Relaxed surfaces of CsAsSe3 (P21)

Miller indices refer to the conventional cell with roughly a = 5.1 Å, b = 8.3 Å, c = 8.8 Å, beta = 101.3°. A slab's termination, or an adsorbate's site, needn't be the most stable one. Unless it was free, the lattice is the bulk crystal's, which may come from another functional.

A (001) slab with H2O added as an adsorbate (As2Cs2H2OSe6), relaxed in r2SCAN with the first 5 atoms held:
13
Lattice="5.0404 0 0 0 8.0937 0 0 0 23.8372" pbc="T T F"
Se 2.048 0.861 7.066
Se 3.687 7.324 7.1
As 0.224 0.275 8.67
Cs 3.521 4.009 9.083
Se 1.017 6.602 9.896
Se 0.976 2.643 11.466
Cs 3.508 7.966 12.35
As 1.799 4.363 12.744
H 0.918 1.43 13.543
O 1.049 0.683 14.161
Se 3.388 3.243 14.272
Se 5.018 4.883 14.373
H 0.871 1.049 15.032
